Relaxed crystal structures

Ce3Ni2B2N3 (I4/mmm), relaxed in PBE:
{"group": "I4/mmm", "cell": {"a": 3.582, "c": 20.243}, "sites": [["Ce", "2a", 0, 0, 0], ["Ce", "4e", 0, 0, 0.3731], ["Ni", "4d", 0, 0.5, 0.25], ["B", "4e", 0, 0, 0.1917], ["N", "2b", 0, 0, 0.5], ["N", "4e", 0, 0, 0.1192]]}

CeNi4B (P6/mmm), relaxed in PBE:
{"group": "P6/mmm", "cell": {"a": 5, "c": 7.037}, "sites": [["Ce", "1a", 0, 0, 0], ["Ce", "1b", 0, 0, 0.5], ["Ni", "2c", "1/3", "2/3", 0], ["Ni", "6i", 0.5, 0, 0.2923], ["B", "2d", "1/3", "2/3", 0.5]]}

Ni3B4 (Immm), relaxed in PBE:
{"group": "Immm", "cell": {"a": 2.974, "b": 12.525, "c": 2.995}, "sites": [["Ni", "2c", 0.5, 0.5, 0], ["Ni", "4g", 0, 0.1884, 0], ["B", "4g", 0, 0.3572, 0], ["B", "4h", 0, 0.4326, 0.5]]}

NiB (Fm-3m), relaxed in PBE:
{"group": "Fm-3m", "cell": {"a": 4.139}, "sites": [["Ni", "4a", 0, 0, 0], ["B", "4b", 0.5, 0.5, 0.5]]}
